Relaxed structures from a DFT study of the etch step (*Si)GeF3 + HF(g) + H2O(g) → *SiH + GeF4(g) + H2O(g) (HF breaking the last Ge-Si back bond, with H2O as the proton's relay) on Si(111), with one H on each top Si atom

They can include metastable forms and reference structures, such as a clean host or a free molecule. Learned potentials proposed many of the starting structures, and made any amorphous part.

A slab (F4GeH20OSi54), relaxed in r2SCAN+rVV10 with the first 27 atoms held:
80
Lattice="11.531 0 0 -5.7655 9.9861 0 0 0 27.5" pbc="T T F"
H 1.922 1.11 6
H 5.765 1.11 6
H 9.609 1.11 6
H 0 4.438 6
H 3.844 4.438 6
H 7.687 4.438 6
H -1.922 7.767 6
H 1.922 7.767 6
H 5.766 7.767 6
Si 1.922 1.11 7.496
Si 5.765 1.11 7.496
Si 9.609 1.11 7.496
Si 0 4.438 7.496
Si 3.844 4.438 7.496
Si 7.687 4.438 7.496
Si -1.922 7.767 7.496
Si 1.922 7.767 7.496
Si 5.766 7.767 7.496
Si 0 0 8.28
Si 3.844 0 8.28
Si 7.687 0 8.28
Si -1.922 3.329 8.28
Si 1.922 3.329 8.28
Si 5.766 3.329 8.28
Si -3.844 6.657 8.28
Si 0 6.657 8.28
Si 3.844 6.657 8.28
Si 7.686 0.004 10.625
Si -1.919 3.327 10.63
Si 1.919 3.326 10.631
Si 5.768 3.324 10.63
Si -3.837 6.664 10.63
Si -0.004 6.662 10.626
Si 3.844 6.661 10.628
Si -5.759 9.983 10.633
Si -1.928 9.978 10.631
Si 0 2.214 11.424
Si 3.843 2.213 11.41
Si 7.691 2.219 11.422
Si -1.919 5.545 11.416
Si 1.918 5.55 11.404
Si 5.772 5.548 11.399
Si 0.002 8.881 11.411
Si 3.842 8.881 11.407
Si -3.844 8.874 11.451
Si 5.8 5.566 13.748
Si 0.005 2.21 13.776
Si 3.838 2.173 13.764
Si 7.693 2.22 13.775
Si -1.914 5.555 13.765
Si 1.887 5.569 13.756
Si -3.838 8.864 13.816
Si -0.005 8.876 13.757
Si 3.839 8.878 13.751
Si 3.845 4.436 14.382
Si 5.777 1.104 14.541
Si 9.612 1.103 14.537
Si -0.007 4.427 14.54
Si 7.704 4.438 14.536
Si 1.921 7.784 14.533
Si 5.744 7.771 14.54
Si 1.912 1.099 14.572
Si -1.903 7.761 14.56
H 5.758 1.104 16.034
H 9.613 1.086 16.031
H 0.009 4.445 16.033
H 7.7 4.456 16.028
H -1.831 7.74 16.045
H 5.659 7.73 16.023
H 1.919 7.778 16.025
H 1.931 1.13 16.062
Ge 3.868 4.504 16.754
F 3.648 6.091 17.444
F -3.834 8.263 17.379
F 5.371 4.066 17.512
F 2.704 3.56 17.595
H -4.403 7.669 17.88
H 5.25 6.767 18.404
H 6.373 5.751 18.482
O 6.183 6.683 18.642

A slab (F4GeH20OSi54), relaxed in r2SCAN+rVV10 with the first 27 atoms held:
80
Lattice="11.531 0 0 -5.7655 9.9861 0 0 0 27.5" pbc="T T F"
H 1.922 1.11 6
H 5.765 1.11 6
H 9.609 1.11 6
H 0 4.438 6
H 3.844 4.438 6
H 7.687 4.438 6
H -1.922 7.767 6
H 1.922 7.767 6
H 5.766 7.767 6
Si 1.922 1.11 7.496
Si 5.765 1.11 7.496
Si 9.609 1.11 7.496
Si 0 4.438 7.496
Si 3.844 4.438 7.496
Si 7.687 4.438 7.496
Si -1.922 7.767 7.496
Si 1.922 7.767 7.496
Si 5.766 7.767 7.496
Si 0 0 8.28
Si 3.844 0 8.28
Si 7.687 0 8.28
Si -1.922 3.329 8.28
Si 1.922 3.329 8.28
Si 5.766 3.329 8.28
Si -3.844 6.657 8.28
Si 0 6.657 8.28
Si 3.844 6.657 8.28
Si 0 0.002 10.63
Si -1.921 3.335 10.633
Si 1.918 3.327 10.631
Si 5.769 3.327 10.628
Si -3.833 6.659 10.63
Si -0.01 6.655 10.631
Si 3.841 6.661 10.629
Si -1.919 9.98 10.626
Si 1.924 9.982 10.626
Si -0.003 2.22 11.424
Si 3.845 2.215 11.405
Si 7.691 2.214 11.408
Si 1.917 5.549 11.411
Si 5.77 5.552 11.397
Si -3.843 8.879 11.414
Si 0.005 8.874 11.414
Si 3.846 8.878 11.422
Si -1.923 5.547 11.451
Si 5.799 5.567 13.744
Si -0.004 2.226 13.776
Si 3.847 2.178 13.758
Si 7.688 2.212 13.753
Si -1.928 5.555 13.817
Si 1.88 5.563 13.765
Si -3.832 8.879 13.762
Si -0.003 8.87 13.762
Si 3.847 8.878 13.775
Si 3.845 4.439 14.384
Si 1.911 1.107 14.539
Si 5.782 1.097 14.535
Si 9.608 1.111 14.538
Si 7.681 4.416 14.537
Si 1.924 7.775 14.543
Si 5.776 7.779 14.532
Si -0.011 4.431 14.576
Si -1.919 7.782 14.56
H 1.933 1.109 16.033
H 5.776 1.1 16.028
H 9.596 1.117 16.031
H 7.594 4.371 16.019
H -1.91 7.847 16.046
H 1.917 7.756 16.037
H 5.795 7.767 16.024
H 0.03 4.429 16.065
Ge 3.939 4.445 16.756
F 5.198 3.451 17.443
F -2.269 5.707 17.365
F 4.354 5.972 17.478
F 2.544 3.949 17.627
H -3.097 5.574 17.835
H 6.656 4.475 18.361
H 6.358 5.962 18.359
O 7.059 5.33 18.559

A slab (F4GeH20OSi54), relaxed in r2SCAN+rVV10 with the first 27 atoms held:
80
Lattice="11.531 0 0 -5.7655 9.9861 0 0 0 27.5" pbc="T T F"
H 1.922 1.11 6
H 5.765 1.11 6
H 9.609 1.11 6
H 0 4.438 6
H 3.844 4.438 6
H 7.687 4.438 6
H -1.922 7.767 6
H 1.922 7.767 6
H 5.766 7.767 6
Si 1.922 1.11 7.496
Si 5.765 1.11 7.496
Si 9.609 1.11 7.496
Si 0 4.438 7.496
Si 3.844 4.438 7.496
Si 7.687 4.438 7.496
Si -1.922 7.767 7.496
Si 1.922 7.767 7.496
Si 5.766 7.767 7.496
Si 0 0 8.28
Si 3.844 0 8.28
Si 7.687 0 8.28
Si -1.922 3.329 8.28
Si 1.922 3.329 8.28
Si 5.766 3.329 8.28
Si -3.844 6.657 8.28
Si 0 6.657 8.28
Si 3.844 6.657 8.28
Si -1.921 3.327 10.619
Si 1.923 3.324 10.631
Si 5.765 3.325 10.631
Si -3.839 6.666 10.628
Si -0.005 6.666 10.628
Si 3.844 6.662 10.629
Si -5.761 9.983 10.631
Si -1.921 9.98 10.635
Si 1.919 9.982 10.632
Si -0.003 2.218 11.407
Si 3.845 2.211 11.427
Si 7.692 2.218 11.403
Si -1.922 5.543 11.401
Si 1.918 5.549 11.4
Si 5.771 5.55 11.404
Si -3.841 8.879 11.441
Si 0 8.879 11.442
Si 3.845 8.879 11.421
Si 7.691 2.216 13.745
Si -1.92 5.551 13.742
Si 1.886 5.566 13.75
Si 0.001 2.216 13.751
Si 3.844 2.173 13.79
Si 5.804 5.571 13.756
Si -3.832 8.878 13.801
Si -0.008 8.874 13.804
Si 3.846 8.878 13.774
Si 3.847 4.442 14.385
Si 9.611 1.115 14.524
Si -0.014 4.428 14.526
Si 7.705 4.427 14.522
Si 1.927 7.773 14.545
Si 1.897 1.112 14.568
Si 5.794 1.113 14.559
Si -1.922 7.743 14.562
Si 5.767 7.778 14.55
H 9.606 1.127 16.018
H 5.874 1.175 16.044
H -0.01 4.441 16.019
H 7.699 4.435 16.017
H -1.923 7.632 16.044
H 1.942 7.732 16.037
H 5.759 7.749 16.043
H 1.831 1.168 16.052
Ge 3.781 4.502 16.754
F -1.926 9.89 16.968
F 2.424 3.729 17.488
F 3.815 6.056 17.497
F 5.091 3.686 17.588
H 4.059 0.454 17.734
H 4.705 2.235 18.567
O 4.424 1.37 18.91
H 5.15 1.051 19.453

A slab (F4GeH20OSi54), relaxed in r2SCAN+rVV10 with the first 27 atoms held:
80
Lattice="11.531 0 0 -5.7655 9.9861 0 0 0 27.5" pbc="T T F"
H 1.922 1.11 6
H 5.765 1.11 6
H 9.609 1.11 6
H 0 4.438 6
H 3.844 4.438 6
H 7.687 4.438 6
H -1.922 7.767 6
H 1.922 7.767 6
H 5.766 7.767 6
Si 1.922 1.11 7.496
Si 5.765 1.11 7.496
Si 9.609 1.11 7.496
Si 0 4.438 7.496
Si 3.844 4.438 7.496
Si 7.687 4.438 7.496
Si -1.922 7.767 7.496
Si 1.922 7.767 7.496
Si 5.766 7.767 7.496
Si 0 0 8.28
Si 3.844 0 8.28
Si 7.687 0 8.28
Si -1.922 3.329 8.28
Si 1.922 3.329 8.28
Si 5.766 3.329 8.28
Si -3.844 6.657 8.28
Si 0 6.657 8.28
Si 3.844 6.657 8.28
Si -0.002 0.001 10.617
Si -1.923 3.334 10.632
Si 1.92 3.331 10.631
Si 5.771 3.326 10.629
Si -3.833 6.657 10.628
Si -0.005 6.66 10.636
Si 3.841 6.657 10.631
Si -1.916 9.977 10.628
Si 1.916 9.985 10.632
Si -0.002 2.216 11.403
Si 3.845 2.213 11.401
Si 7.691 2.217 11.422
Si -1.917 5.548 11.445
Si 5.772 5.55 11.402
Si 1.917 5.551 11.43
Si -3.849 8.88 11.396
Si 0.002 8.873 11.445
Si 3.846 8.879 11.402
Si -0.002 2.219 13.745
Si -3.844 8.876 13.734
Si 3.843 8.878 13.744
Si 3.847 2.172 13.751
Si 7.691 2.217 13.775
Si -1.917 5.559 13.807
Si 1.883 5.57 13.795
Si 5.807 5.568 13.753
Si -0.007 8.866 13.808
Si 3.851 4.433 14.378
Si 1.906 1.1 14.52
Si 9.618 1.104 14.523
Si 5.766 7.785 14.521
Si 5.779 1.103 14.551
Si -0.01 4.411 14.565
Si 7.699 4.43 14.552
Si -1.95 7.783 14.564
Si 1.941 7.788 14.564
H 1.919 1.099 16.014
H 5.754 1.127 16.043
H 9.63 1.095 16.017
H 0.01 4.299 16.048
H 7.668 4.439 16.044
H 2.048 7.829 16.047
H 5.774 7.779 16.015
H -2.074 7.854 16.042
Ge 3.946 4.388 16.747
F -0.118 6.727 16.816
F 5.291 3.583 17.457
F 3.971 5.938 17.544
F 2.594 3.652 17.569
H 0.447 6.432 17.555
H 1.5 5.001 18.54
H 2.233 6.325 18.532
O 1.352 5.949 18.659
